Relaxed surfaces of Hf4Ir2Pd2Sn2AsSb (R3m)

Miller indices refer to the conventional cell with roughly a = 4.4 Å, c = 43.4 Å. A slab's termination, or an adsorbate's site, needn't be the most stable one. Unless it was free, the lattice is the bulk crystal's, which may come from another functional.

A (0001) slab (1 As, 4 Hf, 2 Ir, 2 Pd, 1 Sb and 2 Sn atoms), relaxed in r2SCAN with the first 6 atoms held:
12
Lattice="4.4299 0 0 -2.215 3.8364 0 0 0 27.5975" pbc="T T F"
Sb 0 2.558 11.162
Ir 2.215 1.279 12.039
Hf 0 0 12.996
Sn 2.215 1.279 14.802
Pd 0 0 15.768
Hf 0 2.558 16.616
Sn 0 0 7.696
Pd 0 2.558 8.445
Hf 2.215 1.279 9.294
As 0 0 18.38
Ir 0 2.558 19.23
Hf 2.215 1.279 19.94

A (11-20) slab (5 As, 20 Hf, 10 Ir, 10 Pd, 5 Sb and 10 Sn atoms), relaxed in r2SCAN:
60
Lattice="7.6729 0 0 2.5576 14.4552 0 0 0 23.8599" pbc="T T F"
Sn 7.557 5.351 7.192
Sn 5.002 12.677 7.211
Sb 2.471 9.055 7.279
Pd 2.574 6.209 7.523
Hf 5.124 7.195 7.548
Hf 7.678 0.05 7.629
As 5.074 1.824 7.592
Hf 2.609 3.419 7.632
Ir 5.161 9.856 7.645
Hf 7.64 10.799 7.565
Pd 7.672 13.552 7.561
Ir 7.794 2.612 7.784
Hf 1.322 7.142 9.602
Hf 6.373 3.444 9.744
Sn 3.866 5.326 9.713
Pd 6.402 6.26 9.686
Sb 6.43 8.943 9.738
Ir 8.924 9.872 9.707
Hf 3.866 10.768 9.664
Sn 8.991 12.596 9.701
Pd 3.854 13.568 9.714
Hf 6.419 14.42 9.664
As 1.305 1.726 9.79
Ir 3.762 2.6 9.806
As 5.114 1.737 11.93
Ir 7.666 2.551 11.93
Hf 2.499 3.507 11.93
Sn 7.669 5.339 11.93
Pd 2.555 6.273 11.93
Hf 5.12 7.136 11.93
Sb 2.56 8.977 11.93
Ir 5.145 9.821 11.93
Hf 7.683 10.808 11.93
Sn 5.129 12.59 11.93
Pd 7.693 13.558 11.93
Hf 2.569 14.412 11.93
As 1.305 1.726 14.07
Ir 3.762 2.6 14.054
Hf 6.373 3.444 14.116
Sn 3.866 5.326 14.147
Sb 6.43 8.943 14.122
Pd 3.854 13.568 14.146
Pd 6.402 6.26 14.174
Ir 8.924 9.872 14.153
Hf 3.866 10.768 14.196
Sn 8.991 12.596 14.159
Hf 6.419 14.42 14.196
Hf 1.322 7.142 14.258
Ir 7.794 2.612 16.076
Hf 7.678 0.05 16.231
Hf 2.609 3.419 16.228
Ir 5.161 9.856 16.215
As 5.074 1.824 16.267
Pd 2.574 6.209 16.337
Hf 5.124 7.195 16.312
Hf 7.64 10.799 16.295
Pd 7.672 13.552 16.298
Sb 2.471 9.055 16.581
Sn 5.002 12.677 16.649
Sn 7.557 5.351 16.668

A (0001) slab (1 As, 4 Hf, 2 Ir, 2 Pd, 1 Sb and 2 Sn atoms), relaxed in r2SCAN with the first 6 atoms held:
12
Lattice="4.4299 0 0 -2.215 3.8364 0 0 0 27.6719" pbc="T T F"
Sn 0 2.558 11.056
Pd 2.215 1.279 11.991
Hf 0 0 12.885
Sb 2.215 1.279 14.718
Ir 0 0 15.595
Hf 0 2.558 16.552
As 0 0 7.796
Ir 0 2.558 8.369
Hf 2.215 1.279 9.187
Sn 0 0 18.365
Pd 0 2.558 19.376
Hf 2.215 1.279 20.1

A (10-14) slab (3 As, 12 Hf, 6 Ir, 6 Pd, 3 Sb and 6 Sn atoms), relaxed in r2SCAN with the first 12 atoms held:
36
Lattice="4.4299 0 0 0 15.3336 0 0 0 24.0833" pbc="T T F"
Sn 2.215 3.735 11.141
Sb 0 7.614 11.125
Sn 2.215 11.472 11.117
As 0 15.29 11.122
Pd 0 5.043 12.035
Ir 2.215 8.868 12.038
Pd 0 12.809 12
Ir 2.215 1.15 12.056
Hf 2.215 6.313 12.942
Hf 0 10.196 12.925
Hf 2.215 14.035 12.923
Hf 0 2.411 12.967
Sb 2.215 6.346 7.597
Sn 0 10.167 7.645
Sn 0 2.429 7.701
As 2.215 14.054 7.941
Pd 2.215 3.76 8.402
Pd 2.215 11.511 8.388
Ir 0 7.615 8.452
Ir 0 15.236 8.576
Hf 0 5.053 9.265
Hf 2.215 8.902 9.278
Hf 0 12.74 9.282
Hf 2.215 1.166 9.361
As 2.215 1.196 14.697
Sb 2.215 8.881 14.744
Sn 0 12.75 14.743
Sn 0 5.053 14.772
Ir 0 2.402 15.629
Ir 0 10.146 15.682
Pd 2.215 14.066 15.698
Pd 2.215 6.341 15.756
Hf 2.215 3.648 16.381
Hf 0 7.651 16.527
Hf 2.215 11.436 16.456
Hf 0 15.312 16.456

A (10-11) slab (3 As, 12 Hf, 6 Ir, 6 Pd, 3 Sb and 6 Sn atoms), relaxed in r2SCAN with the first 15 atoms held:
36
Lattice="4.4299 0 0 -2.215 14.5117 0 0 0 26.9509" pbc="T T F"
Sb 2.215 9.06 11.322
Pd 2.215 6.343 11.562
Hf 2.215 3.561 11.808
Sn 0 12.798 12.275
Ir 0 10.046 12.518
Hf 0 7.346 12.757
As 0 1.982 13.231
Pd 2.215 13.873 13.463
Hf 2.215 11.112 13.708
Sn 2.215 5.637 14.192
Ir 2.215 2.906 14.434
Hf 2.215 0.318 14.662
Sb 0 9.398 15.143
Pd 0 6.681 15.383
Hf 0 3.899 15.629
Sb 0 8.746 7.416
Pd 0 6.1 7.789
Sn 2.215 12.351 8.59
Ir 2.215 9.652 8.722
Hf 2.215 7.037 8.935
Pd 0 13.465 9.63
As 2.215 1.553 9.814
Hf 0 10.704 9.83
Sn 0 5.209 10.319
Ir 0 2.514 10.741
Hf 2.215 14.454 10.805
Sn 2.215 13.109 16.101
Ir 2.215 10.373 16.374
Hf 2.215 7.687 16.702
As 2.215 2.237 16.96
Pd 0 14.129 17.355
Hf 0 11.387 17.464
Sn 0 6.117 18.096
Ir 0 3.151 18.151
Hf 0 0.623 18.41
Hf 2.215 4.318 18.923

A (10-17) slab (4 As, 16 Hf, 8 Ir, 8 Pd, 4 Sb and 8 Sn atoms), relaxed in r2SCAN with the first 18 atoms held:
48
Lattice="4.4299 0 0 -2.215 17.0025 0 0 0 28.473" pbc="T T F"
Hf 0 1.597 12.042
Pd 2.215 13.572 12.147
Sb 2.215 8.309 12.397
Hf 0 14.966 12.788
Ir 0 9.728 13.023
Sn 0 4.523 13.238
Hf 2.215 11.215 13.606
Pd 2.215 5.991 13.833
As 2.215 0.826 14.023
Hf 0 7.424 14.45
Ir 0 2.191 14.682
Sn 2.215 14.097 14.83
Hf 2.215 3.617 15.303
Pd 0 15.592 15.409
Sb 0 10.329 15.659
Hf 2.215 16.986 16.049
Ir 2.215 11.748 16.284
Sn 2.215 6.543 16.5
As 0 14.065 7.873
Sn 2.215 10.087 8.456
Ir 2.215 15.289 8.48
Pd 0 11.574 8.88
Hf 0 16.696 8.942
Sb 0 6.32 9.234
Hf 2.215 12.988 9.486
Sn 2.215 2.503 9.835
Ir 2.215 7.75 9.798
Hf 0 9.186 10.319
Pd 0 3.952 10.558
As 2.215 15.878 10.881
Hf 2.215 5.37 11.119
Ir 2.215 0.183 11.478
Sn 0 12.067 11.564
Hf 0 13.236 16.862
Pd 0 7.999 17.102
As 0 2.837 17.266
Hf 2.215 9.445 17.74
Ir 2.215 4.192 17.918
Sn 0 16.139 18.098
Hf 0 5.609 18.516
Pd 0 0.627 18.752
Sb 2.215 12.395 18.893
Hf 2.215 2.01 19.235
Ir 0 13.784 19.562
Sn 0 8.448 19.897
Hf 2.215 15.236 20.054
Pd 2.215 10.129 20.288
Hf 0 11.5 20.831

A (1 0 -1 16) slab (5 As, 20 Hf, 10 Ir, 10 Pd, 5 Sb and 10 Sn atoms), relaxed in r2SCAN with the first 12 atoms held:
60
Lattice="4.4299 0 0 0 25.052 0 0 0 24.0077" pbc="T T F"
Pd 0 14.107 11.927
Pd 0 1.52 12.013
Hf 2.215 3.08 12.021
Sb 2.215 6.227 12
Ir 0 7.778 12.021
Hf 2.215 9.374 11.978
Sn 2.215 12.505 11.978
Hf 2.215 15.64 11.973
As 2.215 18.758 11.992
Sn 2.215 24.988 12.039
Ir 0 20.273 12.065
Hf 2.215 21.827 12.08
Sb 2.215 24.836 7.326
Sn 2.215 6.154 7.354
Sn 2.215 18.571 7.368
As 2.215 12.423 7.524
Pd 0 7.914 7.566
Hf 2.215 9.516 7.559
Hf 2.215 3.043 7.661
Pd 0 20.279 7.664
Hf 2.215 21.799 7.664
Ir 0 1.496 7.755
Ir 0 14.116 7.85
Hf 2.215 15.562 7.791
Hf 0 6.245 9.716
Hf 0 12.516 9.737
Sb 0 3.113 9.815
Ir 2.215 4.61 9.797
Sn 0 9.372 9.772
Pd 2.215 10.929 9.753
As 0 15.679 9.808
Hf 0 18.704 9.846
Sn 0 21.857 9.824
Pd 2.215 23.402 9.792
Hf 0 25.004 9.756
Ir 2.215 17.131 9.869
Pd 2.215 17.267 14.149
Sn 0 3.083 14.233
Pd 2.215 4.636 14.239
Sb 0 9.395 14.196
Ir 2.215 10.886 14.238
Sn 0 15.714 14.15
As 0 21.907 14.188
Ir 2.215 23.323 14.229
Hf 0 6.246 14.29
Hf 0 12.547 14.256
Hf 0 18.852 14.258
Hf 0 24.924 14.306
Ir 0 1.422 16.308
Ir 0 14.1 16.263
Hf 2.215 15.615 16.292
Pd 0 20.482 16.324
Hf 2.215 2.918 16.363
Pd 0 7.85 16.374
Hf 2.215 9.406 16.387
Hf 2.215 21.992 16.377
As 2.215 24.835 16.491
Sn 2.215 18.698 16.646
Sn 2.215 6.081 16.69
Sb 2.215 12.392 16.678

A (11-23) slab (5 As, 20 Hf, 10 Ir, 10 Pd, 5 Sb and 10 Sn atoms), relaxed in r2SCAN with the first 22 atoms held:
60
Lattice="7.6729 0 0 -1.2788 14.6239 0 0 0 25.8186" pbc="T T F"
Sb 6.394 8.543 11.053
Ir 1.279 9.41 11.186
Hf 3.836 10.355 11.331
Sn 1.279 12.14 11.604
Pd 3.836 13.095 11.75
Hf 6.394 13.933 11.879
As 5.115 1.072 12.149
Ir 0 1.877 12.272
Hf 2.558 2.751 12.406
Sn 0 4.587 12.688
Pd 2.558 5.512 12.829
Hf 5.115 6.395 12.965
Sb 2.558 8.207 13.242
Ir 5.115 9.074 13.375
Hf 0 10.02 13.52
Sn 5.115 11.805 13.794
Pd 0 12.76 13.94
Hf 2.558 13.598 14.068
As 1.279 0.737 14.338
Ir 3.836 1.541 14.462
Hf 6.394 2.416 14.596
Sn 3.836 4.252 14.877
As 5.001 1.737 7.934
Hf 7.252 0.197 8.007
Sn -0.102 5.417 7.975
Ir 0.119 2.671 8.226
Hf 2.587 3.395 8.181
Pd 2.585 6.15 8.473
Hf 5.13 7.119 8.634
Sb 2.504 8.981 8.665
Ir 5.159 9.715 9.14
Hf 0.047 10.687 9.191
Sn 5.029 12.429 9.275
Pd 0.026 13.409 9.507
Hf 2.636 14.263 9.587
As 1.3 1.362 10.036
Ir 3.761 2.205 10.198
Hf 6.364 3.096 10.287
Sn 3.864 4.939 10.503
Pd 6.398 5.878 10.619
Hf 1.314 6.748 10.672
Pd 6.39 5.179 15.039
Hf 1.313 6.03 15.255
Sb 6.408 7.84 15.377
Ir 1.241 8.743 15.56
Hf 3.822 9.665 15.738
Sn 1.317 11.514 16.033
Pd 3.864 12.42 16.136
Hf 6.34 13.329 16.272
Ir 0.106 1.288 16.442
As 5.105 0.481 16.501
Hf 2.628 2.051 16.694
Pd 2.59 4.805 17.182
Hf 5.149 5.774 17.306
Sn -0.093 3.922 17.38
Ir 5.186 8.435 17.598
Sb 2.521 7.546 17.831
Hf 0.04 9.254 17.801
Sn 5.124 11.071 18.217
Pd -0.071 11.921 18.252

A (01-12) slab (3 As, 12 Hf, 6 Ir, 6 Pd, 3 Sb and 6 Sn atoms), relaxed in r2SCAN with the first 16 atoms held:
36
Lattice="4.4299 0 0 0 14.6798 0 0 0 25.8764" pbc="T T F"
Pd 2.215 4.6 10.803
Pd 0 12.043 10.821
Sb 2.215 7.285 11.278
As 0 14.634 11.279
Hf 0 5.257 12.218
Hf 2.215 12.655 12.228
Ir 2.215 0.533 12.68
Ir 0 7.926 12.69
Sn 2.215 3.233 13.158
Sn 0 10.646 13.171
Hf 0 1.181 14.094
Hf 2.215 8.645 14.116
Pd 0 3.931 14.58
Pd 2.215 11.374 14.599
Sb 0 6.616 15.056
As 2.215 13.965 15.057
Sb 0 7.702 7.606
As 2.215 0.231 8.004
Hf 2.215 5.879 8.419
Hf 0 13.249 8.456
Ir 2.215 8.485 8.98
Ir 0 1.081 9.094
Sn 0 3.874 9.204
Sn 2.215 11.266 9.209
Hf 2.215 1.896 10.343
Hf 0 9.322 10.282
Hf 0 11.969 16.036
Hf 2.215 4.6 16.07
Ir 0 14.536 16.419
Ir 2.215 7.238 16.497
Sn 0 2.588 17.005
Sn 2.215 9.975 17.033
Hf 2.215 0.493 17.659
Hf 0 7.901 17.772
Pd 2.215 3.122 18.316
Pd 0 10.553 18.321

A (1 0 -1 10) slab (4 As, 16 Hf, 8 Ir, 8 Pd, 4 Sb and 8 Sn atoms), relaxed in r2SCAN with the first 20 atoms held:
48
Lattice="4.4299 0 0 0 19.3 0 0 0 25.7987" pbc="T T F"
Ir 2.215 6.537 10.756
Ir 0 16.146 10.792
Hf 0 8.101 11.08
Hf 2.215 17.656 11.163
Sn 2.215 1.442 11.848
Sn 0 11.148 11.799
Pd 2.215 12.719 12.117
Pd 0 2.99 12.186
Hf 0 14.201 12.513
Hf 2.215 4.507 12.552
As 0 17.231 13.247
Sb 2.215 7.575 13.253
Ir 0 9.079 13.63
Ir 2.215 18.688 13.665
Hf 0 0.898 14.037
Hf 2.215 10.643 13.953
Sn 0 3.984 14.722
Sn 2.215 13.69 14.672
Pd 0 15.261 14.99
Pd 2.215 5.532 15.06
Sb 2.215 2.564 7.457
As 0 12.407 7.841
Ir 0 3.997 8.063
Hf 2.215 5.541 8.315
Ir 2.215 13.718 8.256
Hf 0 15.193 8.409
Sn 2.215 8.499 8.689
Sn 0 18.155 8.784
Pd 0 10.133 9.225
Pd 2.215 0.43 9.29
Hf 0 1.93 9.601
Hf 2.215 11.571 9.588
Sb 0 5.051 10.442
As 2.215 14.761 10.474
Hf 2.215 16.759 15.406
Hf 0 7.074 15.457
As 2.215 0.502 16.078
Sb 0 10.187 16.099
Ir 0 1.905 16.507
Ir 2.215 11.641 16.521
Hf 0 13.219 16.847
Hf 2.215 3.442 16.863
Sn 0 16.123 17.721
Sn 2.215 6.446 17.751
Pd 2.215 17.855 17.771
Pd 0 8.175 17.85
Hf 0 19.226 18.083
Hf 2.215 9.625 18.16

A (01-15) slab (6 As, 24 Hf, 12 Ir, 12 Pd, 6 Sb and 12 Sn atoms), relaxed in r2SCAN with the first 28 atoms held:
72
Lattice="8.8599 0 0 2.215 15.8063 0 0 0 25.5255" pbc="T T F"
Ir 4.43 4.878 11.009
Ir 8.86 4.878 11.009
As 4.43 11.729 11.242
As 8.86 11.729 11.242
Hf 2.215 9.58 11.69
Hf 6.645 9.58 11.69
Pd 4.43 0.547 11.89
Pd 8.86 0.547 11.89
Sn 4.43 7.404 12.126
Sn 8.86 7.404 12.126
Hf 2.215 5.235 12.565
Hf 6.645 5.235 12.565
Ir 2.215 11.956 12.741
Ir 6.645 11.956 12.741
Sb 4.43 3.041 12.993
Sb 8.86 3.041 12.993
Hf 2.215 0.847 13.421
Hf 6.645 0.847 13.421
Pd 2.215 7.77 13.686
Pd 6.645 7.77 13.686
Sn 2.215 14.464 13.85
Sn 6.645 14.464 13.85
Hf 4.43 12.247 14.268
Hf 8.86 12.247 14.268
Ir 2.215 3.326 14.517
Ir 6.645 3.326 14.517
As 2.215 10.177 14.751
As 6.645 10.177 14.751
As 6.648 11.884 7.612
Ir 6.646 6.746 7.798
As 2.214 13.028 7.926
Hf 4.109 11.146 8.211
Hf 9.184 11.14 8.206
Pd 6.647 2.131 8.481
Pd 2.213 2.234 8.483
Sn 2.217 8.831 8.473
Sn 6.645 9.261 8.553
Hf 4.454 6.858 9.096
Hf 8.835 6.861 9.096
Sb 6.646 4.622 9.333
Sb 2.214 4.768 9.292
Ir 4.361 13.365 9.447
Ir 8.929 13.361 9.444
Hf 4.414 2.428 9.936
Hf 8.876 2.427 9.936
Sn 2.239 0.174 10.191
Sn 6.619 0.153 10.23
Pd 4.424 9.326 10.202
Pd 8.867 9.327 10.203
Hf 2.218 13.824 10.779
Hf 6.642 13.77 10.757
Hf 8.859 8.017 15.247
Hf 4.431 8.016 15.257
Pd 4.415 14.811 15.362
Pd 8.874 14.811 15.362
Sn 2.224 5.824 15.737
Sn 6.636 5.825 15.737
Hf 4.43 3.527 16.045
Hf 8.86 3.601 16.06
Ir 4.435 10.427 16.205
Ir 8.855 10.424 16.204
Sb 2.03 1.462 16.67
Sb 6.829 1.463 16.669
Hf 2.215 14.955 16.895
Hf 6.645 15.033 16.862
Pd 4.43 6.068 17.133
Pd 8.86 6.074 17.124
Hf 2.215 11.045 17.459
Hf 6.645 11.009 17.476
Sn 4.437 13.022 17.503
Sn 8.853 13.021 17.502
Ir 4.43 1.607 17.717

A (11-26) slab (5 As, 20 Hf, 10 Ir, 10 Pd, 5 Sb and 10 Sn atoms), relaxed in r2SCAN with the first 23 atoms held:
60
Lattice="7.6729 0 0 2.5576 15.1188 0 0 0 25.3576" pbc="T T F"
Hf 3.836 8.394 10.692
Sn 7.673 2.49 11.2
Sn 8.952 10.121 11.221
Pd 2.558 3.384 11.474
Pd 3.836 11.044 11.504
Hf 5.115 4.239 11.735
Hf 6.394 11.855 11.753
Sb 2.558 5.992 12.273
As 3.836 13.56 12.275
Ir 5.115 6.83 12.53
Ir 6.394 14.338 12.514
Hf 6.394 0.065 12.773
Hf 7.673 7.745 12.81
Sn 3.836 1.841 13.317
Sn 5.115 9.472 13.339
Pd 6.394 2.735 13.591
Pd 7.673 10.395 13.622
Hf 1.279 3.59 13.853
Hf 2.558 11.206 13.871
Sb 6.394 5.343 14.39
As 7.673 12.911 14.393
Ir 1.279 6.181 14.647
Ir 2.558 13.689 14.632
Hf 4.808 5.576 7.845
Sb 2.446 7.366 7.906
Hf 6.035 13.216 7.97
As 3.803 14.8 8.203
Ir 5.149 8.055 8.493
Ir 3.998 0.482 8.612
Hf 6.515 1.33 8.653
Hf 7.688 9.026 8.653
Sn 3.798 3.142 8.962
Sn 5.037 10.733 8.97
Pd 6.476 4.019 9.275
Pd 7.711 11.667 9.33
Hf 1.396 4.928 9.484
Hf 2.646 12.506 9.525
Sb 6.45 6.564 10.189
As 7.731 14.134 10.229
Ir 8.922 7.482 10.442
Ir 10.182 14.949 10.499
Hf 2.539 0.712 10.718
Hf 5.112 14.541 14.89
Hf 3.838 7.07 14.971
Sn 7.732 1.225 15.468
Sn 9.005 8.855 15.503
Pd 2.606 2.093 15.72
Pd 3.877 9.742 15.751
Hf 5.092 2.97 16.044
Hf 6.369 10.606 16.019
As 3.871 12.311 16.487
Ir 6.524 13.147 16.568
Sb 2.517 4.691 16.711
Ir 5.182 5.601 16.671
Hf 7.732 6.381 16.944
Hf 9.097 13.79 16.885
Sn 3.916 0.488 17.605
Sn 5.154 8.125 17.622
Pd 6.404 1.278 17.753
Pd 7.641 8.963 17.772

A (01-18) slab (4 As, 16 Hf, 8 Ir, 8 Pd, 4 Sb and 8 Sn atoms), relaxed in r2SCAN with the first 20 atoms held:
48
Lattice="4.4299 0 0 0 17.7092 0 0 0 27.6234" pbc="T T F"
Sn 2.215 2.126 12.216
Hf 0 4.358 12.228
Sb 2.215 6.593 12.244
As 2.215 15.455 12.249
Hf 0 17.58 12.186
Hf 0 8.828 12.259
Sn 2.215 11.041 12.259
Hf 0 13.26 12.263
Pd 0 2.151 13.8
Ir 0 6.57 13.794
Ir 0 15.381 13.763
Pd 0 11.091 13.86
Hf 2.215 15.364 15.318
Sn 0 17.619 15.347
Hf 2.215 2.141 15.36
Sb 0 4.376 15.375
Hf 2.215 6.612 15.391
Sn 0 8.825 15.39
Hf 2.215 11.044 15.394
As 0 13.239 15.38
Pd 0 6.709 7.701
Ir 0 1.768 7.967
Sn 0 4.305 8.866
Sb 0 9.04 8.963
Sn 0 13.263 8.976
Hf 2.215 6.63 9.149
As 0 17.345 9.137
Hf 2.215 2.037 9.196
Hf 2.215 11.11 9.199
Hf 2.215 15.44 9.154
Pd 2.215 4.396 10.657
Ir 2.215 8.837 10.689
Ir 2.215 17.491 10.727
Pd 2.215 13.32 10.759
Ir 2.215 13.195 16.822
Ir 2.215 4.349 16.933
Pd 2.215 17.596 16.919
Pd 2.215 8.865 16.962
Hf 0 13.156 18.324
Sb 2.215 2.083 18.52
Hf 0 4.34 18.511
Hf 0 9.144 18.481
As 2.215 11.072 18.467
Hf 0 17.438 18.484
Sn 2.215 6.659 18.583
Sn 2.215 15.324 18.682
Ir 0 2.016 19.772
Pd 0 6.832 19.901

A (10-10) slab (9 As, 36 Hf, 18 Ir, 18 Pd, 9 Sb and 18 Sn atoms), relaxed in r2SCAN with the first 48 atoms held:
108
Lattice="4.4299 0 0 0 43.3657 0 0 0 29.0669" pbc="T T F"
Hf 0 3.462 12.615
Pd 0 6.255 12.615
Sb 0 8.982 12.615
Hf 0 14.435 12.615
Ir 0 17.033 12.615
Sn 0 19.775 12.615
Hf 0 25.271 12.615
Pd 0 28.043 12.615
As 0 30.674 12.615
Hf 0 36.059 12.615
Ir 0 38.769 12.615
Sn 0 41.532 12.615
As 2.215 1.763 13.894
Hf 2.215 7.149 13.894
Ir 2.215 9.859 13.894
Sn 2.215 12.622 13.894
Hf 2.215 17.917 13.894
Pd 2.215 20.71 13.894
Sb 2.215 23.437 13.894
Hf 2.215 28.891 13.894
Ir 2.215 31.488 13.894
Sn 2.215 34.23 13.894
Hf 2.215 39.726 13.894
Pd 2.215 42.498 13.894
Ir 0 2.577 15.173
Sn 0 5.32 15.173
Hf 0 10.816 15.173
Pd 0 13.588 15.173
As 0 16.219 15.173
Hf 0 21.604 15.173
Ir 0 24.314 15.173
Sn 0 27.077 15.173
Hf 0 32.373 15.173
Pd 0 35.165 15.173
Sb 0 37.892 15.173
Hf 0 43.346 15.173
Hf 2.215 3.462 16.452
Pd 2.215 6.255 16.452
Sb 2.215 8.982 16.452
Hf 2.215 14.435 16.452
Ir 2.215 17.033 16.452
Sn 2.215 19.775 16.452
Hf 2.215 25.271 16.452
Pd 2.215 28.043 16.452
As 2.215 30.674 16.452
Hf 2.215 36.059 16.452
Ir 2.215 38.769 16.452
Sn 2.215 41.532 16.452
Sb 0 37.95 7.416
Pd 0 35.28 7.54
Sb 2.215 9.034 8.703
Pd 2.215 6.363 8.835
Hf 2.215 36.111 8.763
Ir 2.215 38.729 8.803
Pd 2.215 28.242 8.854
Sn 2.215 41.425 8.907
As 2.215 30.735 9.045
Sb 0 23.513 10.004
Sn 0 34.178 9.984
Hf 0 39.671 10
Pd 0 42.438 10.042
Hf 0 7.191 10.061
Ir 0 9.818 10.085
Pd 0 20.831 10.142
Hf 0 28.914 10.121
Sn 0 12.525 10.219
Ir 0 31.453 10.189
As 0 1.642 10.452
Sn 2.215 26.985 11.243
Sn 2.215 5.239 11.272
Hf 2.215 10.764 11.281
Pd 2.215 13.548 11.347
Hf 2.215 21.671 11.336
Pd 2.215 35.192 11.308
Sb 2.215 37.901 11.35
Hf 2.215 43.315 11.299
Ir 2.215 24.268 11.393
Hf 2.215 32.41 11.364
Ir 2.215 2.517 11.46
As 2.215 16.141 11.674
As 0 1.697 17.635
Hf 0 39.688 17.638
Sn 0 12.597 17.737
Hf 0 17.941 17.673
Pd 0 20.712 17.727
Sb 0 23.383 17.717
Ir 0 31.457 17.661
Ir 0 9.846 17.763
Hf 0 28.834 17.823
Sn 0 34.388 17.82
Pd 0 42.42 17.798
Hf 0 7.141 17.854
Hf 2.215 32.54 18.558
Ir 2.215 2.502 18.901
Hf 2.215 10.766 18.935
As 2.215 16.162 18.901
Hf 2.215 43.328 18.94
Ir 2.215 24.282 18.99
Sn 2.215 5.458 19.105
Pd 2.215 13.512 19.068
Hf 2.215 21.582 19.134
Sn 2.215 27.188 19.126
Hf 0 3.597 19.773
Hf 0 25.377 19.932
Ir 0 16.973 20.138
Hf 0 14.43 20.196
Sn 0 19.902 20.38
Hf 2.215 18.044 21.045
